Relaxed surfaces of Zn2SnO4 (P4122)

Miller indices refer to the conventional cell with roughly a = 6.1 Å, c = 8.6 Å. A slab's termination, or an adsorbate's site, needn't be the most stable one. Unless it was free, the lattice is the bulk crystal's, which may come from another functional.

A (103) slab (64 O, 16 Sn and 32 Zn atoms), relaxed in r2SCAN with the first 44 atoms held:
112
Lattice="6.1335 0 0 0 20.3174 0 0 0 24.6479" pbc="T T F"
O 3.204 12.428 10.847
O 0.063 2.212 10.911
O 2.929 2.187 10.886
O 1.579 7.183 10.925
O 6.071 12.431 10.883
O 4.567 17.423 10.923
O 1.567 17.468 11.018
O 4.555 7.256 11.08
Zn 1.557 9.168 11.279
Zn 4.577 19.369 11.259
Zn 0 16.253 11.529
Sn 1.435 0.876 11.594
Sn 3.067 5.866 11.636
Zn 4.754 11.034 11.594
Sn 3.067 16.203 11.553
Zn 0 5.816 11.66
Zn 4.577 2.7 11.929
Zn 1.557 12.901 11.91
O 4.555 14.813 12.109
O 1.567 4.601 12.17
O 4.567 4.646 12.266
O 3.204 9.641 12.342
O 6.071 9.638 12.306
O 1.579 14.886 12.264
O 0.063 19.857 12.278
O 2.929 19.882 12.303
Sn 4.698 8.257 12.895
Zn 1.38 18.416 12.895
O 3.204 6.873 13.448
O 1.579 1.628 13.526
O 6.071 6.876 13.483
O 4.567 11.868 13.524
O 2.929 16.949 13.487
O 0.063 16.974 13.512
O 1.567 11.913 13.619
O 4.555 1.701 13.681
Zn 1.557 3.613 13.88
Zn 4.577 13.814 13.86
Zn 0 10.698 14.13
Sn 3.067 0.311 14.237
Zn 4.754 5.48 14.195
Sn 3.067 10.648 14.154
Sn 1.435 15.638 14.195
Zn 0 0.261 14.26
O 3.368 0.294 7.106
Sn 4.413 19.198 7.905
Zn 1.391 8.983 8.1
O 2.825 7.694 8.214
O 5.978 18.034 8.165
O 0.02 7.685 8.265
O 1.575 12.649 8.287
O 3.155 17.746 8.326
O 4.548 2.642 8.369
O 1.479 2.625 8.472
O 4.609 12.769 8.518
Sn 3.012 1.426 8.807
Zn 6.06 1.564 9.004
Sn 1.447 6.44 9.014
Sn 3.079 11.537 9.024
Zn 0.019 11.559 9.022
Zn 1.539 14.415 9.023
Zn 4.706 16.659 9.007
Zn 4.6 4.343 9.051
Zn 1.511 18.412 9.249
Zn 4.486 8.163 9.251
O 4.55 10.171 9.362
O 4.608 0.081 9.53
O 1.538 10.234 9.496
O 1.577 0.068 9.634
O 0.117 5.085 9.637
O 6.024 15.217 9.59
O 2.941 5.144 9.656
O 3.191 15.157 9.716
Zn 1.457 3.582 10.296
Sn 4.695 13.822 10.303
Zn 1.549 7.341 14.543
O 4.568 9.293 14.658
Zn 4.563 17.376 14.657
O 1.55 19.368 14.736
O 3.192 4.097 14.848
O 6.047 4.054 14.812
O 1.569 9.315 14.783
O 0.093 14.261 14.813
O 2.949 14.34 14.82
O 4.551 19.385 14.937
Sn 4.663 2.735 15.527
Zn 1.419 12.841 15.649
O 3.183 1.334 16.06
O 6.07 1.373 16.09
O 2.907 11.432 16.055
O 1.708 16.488 16.059
O 1.507 6.337 16.17
O 4.52 6.374 16.17
O 0.162 11.366 16.173
O 4.654 16.366 16.349
Zn 1.198 18.274 16.412
Zn 4.502 8.333 16.627
Zn 0.012 5.143 16.711
Sn 2.996 5.117 16.662
Sn 3.167 15.072 16.739
Zn 1.564 2.178 16.75
Sn 1.416 9.78 16.814
Zn 4.598 12.002 16.797
Zn 6.069 15.004 16.827
Zn 5.187 20.016 16.759
O 4.561 3.89 17.204
O 1.559 14.08 17.312
O 1.547 3.935 17.412
O 4.575 13.809 17.394
O 6.06 8.818 17.542
O 3.011 9.011 17.562
O 0.247 19.068 17.726
